Relaxed crystal structures

K2VBr4 (Cmmm), relaxed in r2SCAN+U:
{"group": "Cmmm", "cell": {"a": 9.807, "b": 12.765, "c": 4.118}, "sites": [["K", "4e", 0.25, 0.25, 0], ["V", "2c", 0.5, 0, 0.5], ["Br", "4g", 0.317, 0, 0], ["Br", "4j", 0, 0.2898, 0.5]]}

VOBr2 (Imm2), relaxed in r2SCAN+U:
{"group": "Imm2", "cell": {"a": 3.639, "b": 13.18, "c": 3.746}, "sites": [["V", "2a", 0, 0, 0], ["O", "2a", 0, 0, 0.4348], ["Br", "4d", 0.5, 0.1335, 0.9258]]}

K2NiVBr6 (P21/c), relaxed in r2SCAN+U:
{"group": "P2_1/n", "cell": {"a": 7.21, "b": 7.372, "c": 10.345, "beta": 90}, "sites": [["V", "2a", 0, 0, 0], ["Ni", "2d", 0, 0, 0.5], ["K", "4e", 0.4807, 0.0635, 0.2494], ["Br", "4e", 0.5724, 0.4978, 0.2455], ["Br", "4e", 0.207, 0.3002, 0.0357], ["Br", "4e", 0.1982, 0.2918, 0.465]]}

VBr2 (P-3m1), relaxed in r2SCAN+U:
{"group": "P-3m1", "cell": {"a": 3.806, "c": 6.51}, "sites": [["V", "1a", 0, 0, 0], ["Br", "2d", "1/3", "2/3", 0.23]]}

V2SeBr3 (Ima2), relaxed in r2SCAN+U:
{"group": "Ima2", "cell": {"a": 7.362, "b": 10.918, "c": 7.709}, "sites": [["V", "4a", 0, 0, 0], ["V", "4b", 0.25, 0.2458, 0.2358], ["Se", "4b", 0.25, 0.0116, 0.2168], ["Br", "4b", 0.25, 0.0061, 0.7464], ["Br", "8c", 0.0011, 0.242, 0.9847]]}

LiV2Br6 (P312), relaxed in r2SCAN+U:
{"group": "P312", "cell": {"a": 6.535, "c": 5.928}, "sites": [["V", "1a", 0, 0, 0], ["V", "1d", "1/3", "2/3", 0.5], ["Li", "1f", "2/3", "1/3", 0.5], ["Br", "6l", 0.3371, 0.992, 0.2521]]}

KV2Br6 (R3), relaxed in r2SCAN+U:
{"group": "R3", "cell": {"a": 7.235, "c": 17.442}, "sites": [["V", "3a", 0, 0, 0], ["V", "3a", 0, 0, 0.4958], ["K", "3a", 0, 0, 0.2455], ["Br", "9b", 0.5695, 0.9918, 0.2473], ["Br", "9b", 0.4064, 0.0091, 0.748]]}

VOBr (Pmmn), relaxed in r2SCAN+U:
{"group": "Pmmn", "origin": 1, "cell": {"a": 3.77, "b": 3.431, "c": 8.72}, "sites": [["V", "2b", 0, 0.5, 0.1033], ["O", "2a", 0, 0, 0.9616], ["Br", "2a", 0, 0, 0.3162]]}

NbVBr6 (R-3), relaxed in r2SCAN+U:
{"group": "R-3", "cell": {"a": 6.547, "c": 17.843}, "sites": [["Nb", "3a", 0, 0, 0], ["V", "3b", 0, 0, 0.5], ["Br", "18f", 0.004, 0.326, 0.0828]]}

VIBr (Imma), relaxed in r2SCAN+U:
{"group": "Imma", "cell": {"a": 7.948, "b": 8.299, "c": 11.022}, "sites": [["V", "4a", 0, 0, 0], ["V", "4d", 0.25, 0.25, 0.75], ["I", "8i", 0.2481, 0.25, 0.01], ["Br", "8h", 0, 0.0321, 0.7586]]}

CrVBr6 (Fdd2), relaxed in r2SCAN+U:
{"group": "Fdd2", "cell": {"a": 7.601, "b": 10.708, "c": 22.221}, "sites": [["V", "8a", 0, 0, 0.4167], ["Cr", "8a", 0, 0, 0.5865], ["Br", "16b", 0.2247, 0.0032, 0.5031], ["Br", "16b", 0.2428, 0.0093, 0.6629], ["Br", "16b", 0.0029, 0.2368, 0.5921]]}

LiV2Br6 (Fdd2), relaxed in r2SCAN+U:
{"group": "Fdd2", "cell": {"a": 7.684, "b": 10.842, "c": 22.972}, "sites": [["V", "8a", 0, 0, 0.4167], ["V", "8a", 0, 0, 0.5835], ["Li", "8a", 0, 0, 0.9186], ["Br", "16b", 0.2302, 0.0028, 0.4965], ["Br", "16b", 0.2497, 0.0148, 0.6602], ["Br", "16b", 0.0017, 0.2431, 0.5898]]}

NaV2Br6 (Fdd2), relaxed in r2SCAN+U:
{"group": "Fdd2", "cell": {"a": 8.148, "b": 10.937, "c": 23.109}, "sites": [["V", "8a", 0, 0, 0.4167], ["V", "8a", 0, 0, 0.5848], ["Na", "8a", 0, 0, 0.9257], ["Br", "16b", 0.2125, 0.0017, 0.498], ["Br", "16b", 0.2449, 0.0173, 0.6587], ["Br", "16b", 0.0141, 0.2422, 0.5903]]}
